Relaxed structures from a DFT study of interstitial B at the coincidence interface of Si-terminated CoSi2(111) with Ti(0001)

They can include metastable forms and reference structures, such as a clean host or a free molecule. Learned potentials proposed many of the starting structures, and made any amorphous part.

A periodic cell (BCo35Si70Ti48), relaxed in r2SCAN with the first 33 atoms held:
154
Lattice="9.3964 3.255 0 -7.5171 6.51 0 0 0 24.5495" pbc="T T T"
Ti -2.582 3.976 19.993
Ti -0.262 5.551 19.993
Ti -2.786 6.772 19.993
Ti 3.938 2.813 20.149
Ti 2.344 4.962 20.149
Ti 5.002 5.268 20.149
Ti 0.181 2.94 20.342
Ti -5.064 4.898 20.342
Ti -0.746 8.461 20.342
Ti 1.876 1.006 20.948
Ti 7.598 4.386 20.948
Ti 1.81 7.652 20.948
Si 1.96 3.298 22.224
Si 5.571 3.313 22.224
Si 3.753 6.433 22.224
Si 0.003 0.008 22.316
Si -1.723 3.297 22.284
Si -3.803 6.368 22.284
Si -0.104 6.634 22.284
Co 3.776 2.086 22.809
Co -1.877 5.433 22.825
Co 1.795 5.466 22.809
Co 5.712 5.491 22.809
Co 0.103 2.148 22.915
Co -5.711 5.361 22.915
Co -0.022 8.79 22.915
Si -3.765 4.341 23.73
Si 0.013 4.343 23.73
Si 3.761 4.348 23.66
Si -1.878 7.614 23.73
Si 1.922 1.044 23.759
Si 7.541 4.407 23.759
Si 1.82 7.592 23.759
Si 3.773 2.156 0.638
Si -1.872 5.422 0.639
Si 1.876 5.422 0.638
Si 5.654 5.432 0.638
Si 0.032 2.17 0.685
Si -5.638 5.399 0.685
Si -0.005 8.694 0.685
Co 1.91 1.072 1.45
Co -3.745 4.332 1.437
Co 0.007 4.342 1.438
Co 3.769 4.335 1.369
Co 7.523 4.356 1.45
Co -1.875 7.586 1.439
Co 1.872 7.573 1.451
Si -1.868 3.261 2.213
Si 1.897 3.252 2.194
Si 5.642 3.252 2.2
Si -7.507 6.501 2.207
Si -3.738 6.492 2.213
Si -0.003 6.498 2.217
Si 3.768 6.493 2.2
Si 1.9 1.061 3.744
Si -3.743 4.315 3.739
Si 0.019 4.324 3.739
Si 3.778 4.322 3.703
Si 7.537 4.325 3.744
Si -1.866 7.578 3.741
Si 1.891 7.573 3.746
Co -1.859 3.235 4.507
Co 1.904 3.233 4.488
Co 5.656 3.241 4.499
Co -3.742 6.48 4.508
Co 0.013 6.491 4.514
Co 3.77 6.481 4.498
Co 1.898 9.741 4.501
Si 0.023 2.145 5.253
Si 3.781 2.145 5.257
Si -5.622 5.394 5.268
Si -1.862 5.399 5.276
Si 1.894 5.394 5.269
Si 5.654 5.404 5.269
Si 0.017 8.659 5.265
Si -1.853 3.229 6.798
Si 1.913 3.209 6.785
Si 5.669 3.232 6.799
Si -3.73 6.464 6.799
Si 0.017 6.469 6.807
Si 3.771 6.465 6.797
Si 1.908 9.724 6.794
Co 0.026 2.135 7.543
Co 3.803 2.117 7.559
Co -5.607 5.375 7.57
Co -1.857 5.385 7.584
Co 1.883 5.368 7.579
Co 5.667 5.414 7.579
Co 0.028 8.64 7.566
Si 1.901 1.048 8.326
Si 3.786 4.301 8.281
Si 7.538 4.299 8.341
Si 1.909 7.537 8.345
Si -3.724 4.321 8.396
Si 0.005 4.287 8.382
Si -1.833 7.542 8.37
Si 0.003 2.113 9.775
Si 3.799 2.11 9.802
Si -5.606 5.387 9.802
Si 1.877 5.354 9.846
Si 5.679 5.423 9.846
Si 0.064 8.604 9.82
Si -1.841 5.375 9.852
Co 3.81 4.28 10.58
Co 1.877 1.063 10.653
Co -0.063 4.212 10.746
Co 7.537 4.271 10.679
Co -1.736 7.502 10.74
Co 1.948 7.521 10.683
Co -3.729 4.396 10.791
Si 5.63 3.162 11.199
Si 1.959 3.273 11.325
Si -3.687 6.696 11.344
Si 1.895 9.648 11.297
Si 0.156 6.326 11.439
Si 3.826 6.372 11.35
Si -2.023 3.172 11.495
Ti -0.009 2.103 12.438
Ti -5.439 5.405 12.473
Ti -0.017 8.542 12.681
Ti -1.964 5.458 12.796
Ti 6.632 4.436 13.131
Ti 3.614 4.345 13.224
Ti 2.345 1.521 13.337
Ti 2.127 6.904 13.317
Ti 4.886 1.814 13.38
Ti 0.738 4.606 13.439
Ti 5.432 6.662 13.537
B -1.508 3.2 13.646
Ti -7.274 6.532 14.135
Ti -3.565 6.45 15.194
Ti -0.688 6.411 15.204
Ti 0.335 3.007 15.337
Ti 3.926 7.854 15.428
Ti 6.461 2.473 15.458
Ti 3.063 2.738 15.532
Ti -2.17 4.164 15.5
Ti 5.096 4.689 15.533
Ti -1.625 1.488 15.559
Ti 2.515 5.473 15.631
Ti 1.409 8 15.887
Ti 0.989 0.617 16.45
Ti 0.676 4.89 17.433
Ti 4.705 1.699 17.486
Ti 5.433 6.59 17.56
Ti -1.928 5.612 17.75
Ti 3.803 4.294 17.874
Ti -1.059 2.749 17.972
Ti -4.689 6.112 17.97
Ti 0.023 7.507 18.021
Ti 1.894 2.37 18.169
Ti 6.578 3.882 18.152
Ti 2.773 7.127 18.186
Ti 9.371 3.26 19.004

A slab (BCo35Si70Ti48, net moment 9.5 μB), relaxed in r2SCAN with the first 33 atoms held:
154
Lattice="9.3964 3.255 0 -7.5171 6.51 0 0 0 35.7" pbc="T T F"
Ti -2.58 3.977 13.349
Ti -0.26 5.552 13.349
Ti -2.784 6.773 13.349
Ti 3.94 2.814 13.506
Ti 2.346 4.963 13.506
Ti 5.004 5.27 13.506
Ti 0.183 2.941 13.698
Ti -5.062 4.899 13.698
Ti -0.744 8.462 13.698
Ti 1.878 1.007 14.305
Ti 7.6 4.387 14.305
Ti 1.812 7.653 14.305
Si -1.721 3.299 15.64
Si 1.962 3.299 15.58
Si 5.573 3.314 15.58
Si -3.801 6.369 15.64
Si 3.755 6.434 15.58
Si -0.102 6.635 15.64
Si 0.005 0.009 15.672
Co 3.778 2.088 16.165
Co -1.875 5.434 16.181
Co 1.797 5.467 16.165
Co 5.714 5.493 16.165
Co 0.105 2.149 16.272
Co -5.709 5.362 16.272
Co -0.02 8.791 16.272
Si 3.763 4.349 17.016
Si 1.924 1.046 17.115
Si -3.763 4.343 17.086
Si 0.015 4.344 17.086
Si 7.544 4.408 17.115
Si -1.876 7.615 17.086
Si 1.822 7.593 17.115
Ti 6.741 3.593 6.022
Ti -0.747 2.518 6.056
Ti -4.542 5.742 6.42
Ti 2.066 1.992 6.484
Ti -1.673 5.129 6.541
Ti 2.998 6.907 6.47
Ti 0.165 7.399 6.463
Ti 4.055 4.171 6.614
Ti 6.004 6.146 6.57
Ti 1.119 4.662 6.793
Ti -2.656 7.985 6.761
Ti 9.332 3.254 6.993
B 7.651 4.713 7.787
Ti 0.541 2.71 8.626
Ti 4.661 7.329 8.597
Ti -0.773 8.789 8.569
Ti -2.976 6.192 8.725
Ti 3.364 2.674 8.836
Ti -1.937 3.535 8.836
Ti 2.831 5.312 8.8
Ti -0.286 5.986 8.793
Ti -5.595 6.828 8.762
Ti 1.824 7.803 8.837
Ti 5.619 4.628 8.938
Ti 8.611 3.847 9.749
Ti -2.579 8.139 10.806
Ti 0.967 4.618 10.85
Ti 5.444 6.6 11.049
Ti -1.896 5.37 11.148
Ti 3.786 4.328 11.186
Ti -4.688 6.112 11.305
Ti 0.098 7.562 11.258
Ti 1.833 2.086 11.404
Ti -1.105 2.677 11.417
Ti 2.707 7.039 11.481
Ti 6.482 3.835 11.556
Ti -0.01 0.015 12.395
Si 3.769 2.168 18.545
Si -1.875 5.434 18.545
Si 1.871 5.435 18.545
Si 5.65 5.445 18.545
Si 0.028 2.181 18.59
Si -5.643 5.413 18.59
Si -0.009 8.709 18.59
Co -3.749 4.348 19.35
Co 3.763 4.349 19.281
Co 0.002 4.354 19.35
Co 1.906 1.087 19.363
Co 7.517 4.371 19.363
Co -1.878 7.6 19.35
Co 1.866 7.589 19.363
Si 0.004 0.008 20.118
Si -1.873 3.276 20.13
Si 1.891 3.267 20.111
Si 5.636 3.268 20.111
Si -3.743 6.51 20.13
Si -0.008 6.513 20.13
Si 3.763 6.511 20.111
Si 3.763 4.35 21.619
Si 1.886 1.092 21.662
Si -3.753 4.347 21.656
Si 0.006 4.352 21.656
Si 7.522 4.353 21.662
Si -1.878 7.605 21.657
Si 1.88 7.603 21.663
Co 0.004 0.009 22.415
Co -1.871 3.265 22.428
Co 1.889 3.265 22.409
Co 5.637 3.267 22.409
Co -3.756 6.514 22.427
Co 0.001 6.521 22.428
Co 3.761 6.513 22.409
Si 0.009 2.178 23.175
Si 3.763 2.177 23.172
Si -5.638 5.427 23.175
Si -1.877 5.432 23.181
Si 1.882 5.431 23.172
Si 5.64 5.433 23.172
Si -0.001 8.692 23.175
Si 0.002 0.006 24.72
Si -1.877 3.262 24.729
Si 1.882 3.261 24.717
Si 5.639 3.261 24.718
Si -3.757 6.514 24.727
Si 0 6.516 24.729
Si 3.76 6.514 24.718
Co 0.004 2.176 25.477
Co 3.761 2.175 25.474
Co -5.637 5.427 25.477
Co -1.878 5.43 25.483
Co 1.88 5.43 25.475
Co 5.639 5.43 25.475
Co 0.001 8.687 25.477
Si 1.883 1.087 26.262
Si -3.757 4.342 26.264
Si 0.003 4.343 26.265
Si 3.761 4.343 26.259
Si 7.521 4.345 26.262
Si -1.877 7.6 26.264
Si 1.881 7.598 26.263
Si 0.002 2.174 27.779
Si 3.759 2.174 27.777
Si -5.638 5.429 27.779
Si -1.879 5.429 27.783
Si 1.88 5.43 27.778
Si 5.639 5.429 27.778
Si 0.001 8.686 27.779
Co 1.881 1.087 28.549
Co 3.76 4.343 28.546
Co 7.519 4.344 28.549
Co -3.758 4.342 28.551
Co 0.002 4.343 28.552
Co -1.879 7.599 28.551
Co 1.879 7.598 28.55
Si 0.001 0.003 29.205
Si -1.878 3.258 29.205
Si 1.881 3.257 29.203
Si 5.639 3.259 29.203
Si -3.757 6.512 29.205
Si 0 6.513 29.205
Si 3.759 6.513 29.203

A slab (Co35Si70Ti48, net moment 14.9 μB), relaxed in r2SCAN with the first 33 atoms held:
153
Lattice="9.3964 3.255 0 -7.5171 6.51 0 0 0 35.7" pbc="T T F"
Ti -2.58 3.977 13.349
Ti -0.26 5.552 13.349
Ti -2.784 6.773 13.349
Ti 3.94 2.814 13.506
Ti 2.346 4.963 13.506
Ti 5.004 5.27 13.506
Ti 0.183 2.941 13.698
Ti -5.062 4.899 13.698
Ti -0.744 8.462 13.698
Ti 1.878 1.007 14.305
Ti 7.6 4.387 14.305
Ti 1.812 7.653 14.305
Si -1.721 3.299 15.64
Si 1.962 3.299 15.58
Si 5.573 3.314 15.58
Si -3.801 6.369 15.64
Si 3.755 6.434 15.58
Si -0.102 6.635 15.64
Si 0.005 0.009 15.672
Co 3.778 2.088 16.165
Co -1.875 5.434 16.181
Co 1.797 5.467 16.165
Co 5.714 5.493 16.165
Co 0.105 2.149 16.272
Co -5.709 5.362 16.272
Co -0.02 8.791 16.272
Si 3.763 4.349 17.016
Si 1.924 1.046 17.115
Si -3.763 4.343 17.086
Si 0.015 4.344 17.086
Si 7.544 4.408 17.115
Si -1.876 7.615 17.086
Si 1.822 7.593 17.115
Ti 3.81 4.322 6.543
Ti 0.98 4.802 6.535
Ti -1.845 5.382 6.506
Ti 5.639 6.498 6.501
Ti -2.751 8.149 6.527
Ti 1.924 2.098 6.59
Ti 6.688 3.81 6.639
Ti -4.708 5.979 6.556
Ti 2.795 7.049 6.576
Ti 0.07 7.574 6.574
Ti -0.908 2.606 6.653
Ti 1.904 9.74 6.814
Ti -2.154 3.75 8.74
Ti -4.98 4.317 8.725
Ti -0.281 5.941 8.73
Ti -3.106 6.477 8.71
Ti 3.441 2.695 8.783
Ti 0.673 3.216 8.79
Ti 5.395 4.821 8.777
Ti 2.573 5.434 8.771
Ti -1.212 8.65 8.762
Ti -5.9 7.05 8.946
Ti 1.622 8.083 8.96
Ti 8.187 4.267 9.074
Ti 4.85 1.717 11.086
Ti 3.773 4.354 11.119
Ti 0.972 4.721 11.098
Ti -1.869 5.426 11.12
Ti 5.494 6.583 11.058
Ti -1.032 2.694 11.34
Ti -4.648 6.057 11.289
Ti 0.057 7.551 11.288
Ti 1.925 2.124 11.457
Ti 6.586 3.857 11.471
Ti 2.762 7.04 11.481
Ti -0.004 0.005 12.202
Si 3.77 2.168 18.546
Si -1.874 5.434 18.545
Si 1.871 5.435 18.545
Si 5.65 5.445 18.545
Si 0.029 2.182 18.59
Si -5.643 5.413 18.59
Si -0.008 8.71 18.59
Co -3.748 4.348 19.35
Co 3.763 4.349 19.281
Co -1.877 7.6 19.35
Co 1.906 1.087 19.363
Co 0.003 4.354 19.35
Co 7.518 4.372 19.363
Co 1.867 7.589 19.364
Si 0.005 0.008 20.119
Si -1.873 3.277 20.13
Si 1.891 3.267 20.111
Si 5.636 3.268 20.111
Si -3.742 6.51 20.13
Si -0.007 6.513 20.13
Si 3.764 6.511 20.111
Si 3.764 4.35 21.619
Si 1.887 1.092 21.662
Si -3.753 4.347 21.656
Si 0.007 4.352 21.657
Si 7.522 4.354 21.662
Si -1.878 7.605 21.657
Si 1.88 7.604 21.663
Co 0.004 0.009 22.416
Co -1.871 3.265 22.428
Co 1.89 3.265 22.409
Co 5.638 3.267 22.409
Co -3.756 6.514 22.427
Co 0.001 6.521 22.427
Co 3.762 6.513 22.409
Si 0.01 2.178 23.175
Si 3.764 2.177 23.172
Si -5.637 5.427 23.174
Si -1.876 5.433 23.18
Si 1.883 5.431 23.172
Si 5.64 5.433 23.172
Si 0 8.692 23.175
Si 0.003 0.006 24.72
Si -1.876 3.262 24.729
Si 1.883 3.262 24.718
Si 5.64 3.261 24.718
Si -3.756 6.515 24.727
Si 0.001 6.516 24.728
Si 3.761 6.514 24.718
Co 0.005 2.176 25.476
Co 3.761 2.176 25.474
Co -5.636 5.427 25.476
Co -1.877 5.431 25.483
Co 1.881 5.43 25.474
Co 5.64 5.43 25.474
Co 0.001 8.687 25.477
Si 1.883 1.087 26.261
Si -3.756 4.342 26.264
Si 0.004 4.343 26.264
Si 3.762 4.344 26.259
Si 7.522 4.345 26.262
Si -1.876 7.6 26.264
Si 1.882 7.598 26.263
Si 0.002 2.174 27.779
Si 3.76 2.175 27.777
Si -5.637 5.429 27.779
Si -1.878 5.43 27.783
Si 1.88 5.43 27.778
Si 5.64 5.43 27.778
Si 0.001 8.686 27.779
Co 1.882 1.087 28.548
Co 3.76 4.343 28.546
Co 7.52 4.344 28.549
Co -3.757 4.342 28.551
Co 0.003 4.343 28.551
Co -1.878 7.599 28.551
Co 1.88 7.598 28.55
Si 0.002 0.003 29.205
Si -1.877 3.258 29.205
Si 1.882 3.257 29.202
Si 5.64 3.259 29.203
Si -3.757 6.513 29.205
Si 0.001 6.513 29.205
Si 3.76 6.513 29.203

A slab (BCo35Si70Ti48, net moment 16.5 μB), relaxed in r2SCAN with the first 33 atoms held:
154
Lattice="9.3964 3.255 0 -7.5171 6.51 0 0 0 35.7" pbc="T T F"
Ti -2.58 3.977 13.349
Ti -0.26 5.552 13.349
Ti -2.784 6.773 13.349
Ti 3.94 2.814 13.506
Ti 2.346 4.963 13.506
Ti 5.004 5.27 13.506
Ti 0.183 2.941 13.698
Ti -5.062 4.899 13.698
Ti -0.744 8.462 13.698
Ti 1.878 1.007 14.305
Ti 7.6 4.387 14.305
Ti 1.812 7.653 14.305
Si -1.721 3.299 15.64
Si 1.962 3.299 15.58
Si 5.573 3.314 15.58
Si -3.801 6.369 15.64
Si 3.755 6.434 15.58
Si -0.102 6.635 15.64
Si 0.005 0.009 15.672
Co 3.778 2.088 16.165
Co -1.875 5.434 16.181
Co 1.797 5.467 16.165
Co 5.714 5.493 16.165
Co 0.105 2.149 16.272
Co -5.709 5.362 16.272
Co -0.02 8.791 16.272
Si 3.763 4.349 17.016
Si 1.924 1.046 17.115
Si -3.763 4.343 17.086
Si 0.015 4.344 17.086
Si 7.544 4.408 17.115
Si -1.876 7.615 17.086
Si 1.822 7.593 17.115
Ti 4.75 1.664 6.498
Ti 3.767 4.342 6.509
Ti 0.955 4.829 6.502
Ti -1.875 5.428 6.533
Ti 5.591 6.535 6.502
Ti 1.883 2.103 6.631
Ti -0.95 2.659 6.595
Ti 6.649 3.834 6.628
Ti -4.737 6.015 6.59
Ti 2.767 7.092 6.624
Ti 0.066 7.611 6.587
Ti 0.006 0.004 6.836
Ti -2.205 3.781 8.729
Ti -0.282 5.966 8.725
Ti -3.138 6.538 8.725
Ti 3.42 2.721 8.753
Ti 0.633 3.262 8.767
Ti -5.004 4.343 8.762
Ti 5.343 4.853 8.753
Ti 2.534 5.454 8.752
Ti -1.251 8.679 8.759
Ti 1.553 0.583 9.031
Ti 8.127 4.311 9.031
Ti 1.609 8.134 9.021
Ti 4.797 1.741 11.082
Ti 3.765 4.346 11.101
Ti 0.992 4.76 11.082
Ti -1.875 5.434 11.13
Ti 5.503 6.542 11.081
Ti -0.97 2.744 11.267
Ti -4.654 5.994 11.265
Ti 0.005 7.559 11.266
Ti 1.921 2.112 11.478
Ti 6.622 3.871 11.479
Ti 2.749 7.063 11.479
Ti 0.006 0.011 12.131
Si 3.768 2.166 18.545
Si -1.874 5.436 18.547
Si 1.872 5.435 18.547
Si 5.654 5.446 18.546
Si 0.029 2.178 18.592
Si -5.641 5.412 18.591
Si -0.01 8.712 18.592
Co 3.766 4.349 19.275
Co -3.744 4.351 19.349
Co 0.002 4.352 19.346
Co -1.881 7.603 19.349
Co 1.906 1.082 19.363
Co 7.517 4.372 19.368
Co 1.867 7.591 19.359
Si 0.005 0.008 20.124
Si -1.872 3.276 20.134
Si 1.893 3.264 20.093
Si 5.637 3.268 20.115
Si -3.742 6.511 20.137
Si -0.009 6.514 20.111
Si 3.767 6.512 20.093
Si 3.77 4.348 21.615
Si 1.889 1.079 21.664
Si 0.004 4.348 21.654
Si -3.741 4.353 21.659
Si 7.524 4.354 21.67
Si -1.886 7.612 21.659
Si 1.881 7.61 21.659
Co 0.004 0.006 22.426
Co -1.867 3.266 22.437
Co 1.893 3.251 22.382
Co 5.637 3.271 22.419
Co -3.753 6.515 22.442
Co -0.01 6.526 22.399
Co 3.773 6.522 22.382
Si 1.885 5.431 23.101
Si 0.014 2.176 23.192
Si 3.763 2.177 23.196
Si -5.634 5.428 23.2
Si -1.875 5.434 23.205
Si 5.641 5.437 23.188
Si -0.002 8.69 23.191
Si 0.006 0.017 24.73
Si 1.888 3.242 24.683
Si -1.883 3.259 24.738
Si 5.648 3.258 24.728
Si -0.018 6.525 24.693
Si 3.779 6.53 24.683
Si -3.754 6.516 24.752
Co 1.883 5.431 25.345
Co 0.014 2.184 25.501
Co 3.762 2.181 25.509
Co -5.637 5.426 25.512
Co -1.871 5.431 25.517
Co 5.632 5.434 25.499
Co 0.005 8.68 25.501
Si 1.885 1.087 26.309
Si -3.753 4.345 26.311
Si -0.005 4.338 26.262
Si 3.776 4.339 26.26
Si 7.523 4.346 26.273
Si -1.875 7.603 26.31
Si 1.883 7.615 26.26
Si 1.885 5.432 27.457
Si 0.017 2.198 27.805
Si 3.743 2.198 27.814
Si -5.643 5.401 27.815
Si -1.845 5.436 27.818
Si 5.618 5.427 27.803
Si 0.02 8.666 27.805
Co 1.871 1.061 28.62
Co -3.723 4.345 28.621
Co 7.522 4.346 28.557
Co 0.133 4.418 28.627
Co 3.637 4.416 28.625
Co 1.884 7.456 28.626
Co -1.891 7.626 28.619
Si -1.823 3.271 29.204
Si 5.609 3.3 29.202
Si -3.755 6.515 29.239
Si 1.866 9.724 29.204
Si 1.881 3.183 29.334
Si 3.829 6.55 29.335
Si -0.059 6.556 29.334
B 1.887 5.43 29.43

A slab (BCo35Si70Ti48, net moment 16.5 μB), relaxed in r2SCAN with the first 33 atoms held:
154
Lattice="9.3964 3.255 0 -7.5171 6.51 0 0 0 35.7" pbc="T T F"
Ti -2.58 3.977 13.349
Ti -0.26 5.552 13.349
Ti -2.784 6.773 13.349
Ti 3.94 2.814 13.506
Ti 2.346 4.963 13.506
Ti 5.004 5.27 13.506
Ti 0.183 2.941 13.698
Ti -5.062 4.899 13.698
Ti -0.744 8.462 13.698
Ti 1.878 1.007 14.305
Ti 7.6 4.387 14.305
Ti 1.812 7.653 14.305
Si -1.721 3.299 15.64
Si 1.962 3.299 15.58
Si 5.573 3.314 15.58
Si -3.801 6.369 15.64
Si 3.755 6.434 15.58
Si -0.102 6.635 15.64
Si 0.005 0.009 15.672
Co 3.778 2.088 16.165
Co -1.875 5.434 16.181
Co 1.797 5.467 16.165
Co 5.714 5.493 16.165
Co 0.105 2.149 16.272
Co -5.709 5.362 16.272
Co -0.02 8.791 16.272
Si 3.763 4.349 17.016
Si 1.924 1.046 17.115
Si -3.763 4.343 17.086
Si 0.015 4.344 17.086
Si 7.544 4.408 17.115
Si -1.876 7.615 17.086
Si 1.822 7.593 17.115
Ti 4.747 1.667 6.498
Ti 3.763 4.345 6.506
Ti 0.95 4.832 6.499
Ti -1.878 5.43 6.534
Ti 5.587 6.538 6.5
Ti 1.88 2.105 6.628
Ti -0.954 2.66 6.591
Ti 6.644 3.837 6.628
Ti -4.74 6.018 6.59
Ti 2.763 7.096 6.624
Ti 0.062 7.615 6.587
Ti 0.002 0.008 6.834
Ti -2.207 3.782 8.727
Ti 2.531 5.455 8.75
Ti -0.284 5.968 8.725
Ti -3.141 6.542 8.726
Ti 6.263 2.172 8.76
Ti 3.416 2.724 8.751
Ti 0.629 3.265 8.764
Ti -5.006 4.345 8.762
Ti 5.339 4.857 8.752
Ti 1.551 0.585 9.03
Ti 8.123 4.312 9.032
Ti 1.607 8.137 9.022
Ti 4.793 1.744 11.082
Ti 3.763 4.349 11.1
Ti 0.992 4.76 11.081
Ti -1.875 5.434 11.13
Ti 5.501 6.544 11.082
Ti -0.97 2.745 11.266
Ti -4.656 5.996 11.267
Ti 0.001 7.563 11.266
Ti 1.92 2.113 11.479
Ti 6.62 3.873 11.481
Ti 2.745 7.064 11.478
Ti 0.004 0.011 12.129
Si 3.769 2.167 18.545
Si -1.874 5.435 18.547
Si 1.872 5.435 18.549
Si 5.653 5.446 18.546
Si 0.029 2.179 18.592
Si -5.641 5.413 18.591
Si -0.009 8.71 18.592
Co -3.745 4.35 19.349
Co 3.766 4.348 19.276
Co 0.002 4.353 19.346
Co -1.88 7.601 19.349
Co 1.907 1.084 19.362
Co 7.518 4.372 19.366
Co 1.867 7.591 19.36
Si 0.005 0.009 20.12
Si -1.873 3.276 20.13
Si 1.893 3.267 20.099
Si 5.637 3.268 20.111
Si -3.742 6.51 20.134
Si -0.008 6.514 20.117
Si 3.765 6.511 20.1
Si 3.766 4.349 21.617
Si 1.888 1.09 21.664
Si -3.75 4.349 21.659
Si 0.007 4.351 21.656
Si 7.524 4.354 21.667
Si -1.879 7.607 21.659
Si 1.882 7.606 21.662
Co 0.006 0.008 22.419
Co -1.869 3.266 22.43
Co 1.891 3.264 22.392
Co 5.638 3.268 22.412
Co -3.754 6.515 22.434
Co 0.002 6.522 22.408
Co 3.763 6.514 22.392
Si 0.012 2.178 23.185
Si 3.762 2.179 23.181
Si -5.635 5.425 23.186
Si -1.873 5.435 23.19
Si 1.884 5.431 23.174
Si 5.641 5.435 23.181
Si 0 8.691 23.183
Si 0.008 0.01 24.726
Si -1.879 3.264 24.734
Si 1.88 3.265 24.691
Si 5.642 3.259 24.724
Si -3.754 6.516 24.74
Si 0.006 6.52 24.7
Si 3.763 6.511 24.692
Co 0.011 2.193 25.487
Co 3.748 2.193 25.483
Co -5.641 5.408 25.486
Co -1.853 5.437 25.491
Co 1.883 5.431 25.474
Co 5.626 5.428 25.484
Co 0.014 8.676 25.486
Si 1.879 1.074 26.265
Si -3.739 4.346 26.266
Si 7.522 4.346 26.253
Si 0.049 4.368 26.3
Si 3.722 4.371 26.296
Si -1.885 7.613 26.265
Si 1.882 7.551 26.297
B 1.883 5.439 27.429
Si 0.012 2.187 27.773
Si 3.722 2.204 27.768
Si -5.639 5.38 27.77
Si 5.628 5.429 27.772
Si -1.83 5.45 27.772
Si 0.012 8.675 27.773
Co 7.521 4.345 28.549
Co 1.862 1.007 28.568
Co -3.672 4.365 28.569
Co 0.105 4.397 28.588
Co 3.667 4.404 28.584
Co 1.879 7.486 28.585
Co -1.934 7.66 28.567
Si -1.816 3.265 29.17
Si 5.608 3.309 29.168
Si -3.754 6.515 29.185
Si 1.857 9.717 29.171
Si 1.878 3.062 29.262
Si -0.163 6.62 29.259
Si 3.936 6.607 29.26
Si 1.884 5.429 29.494
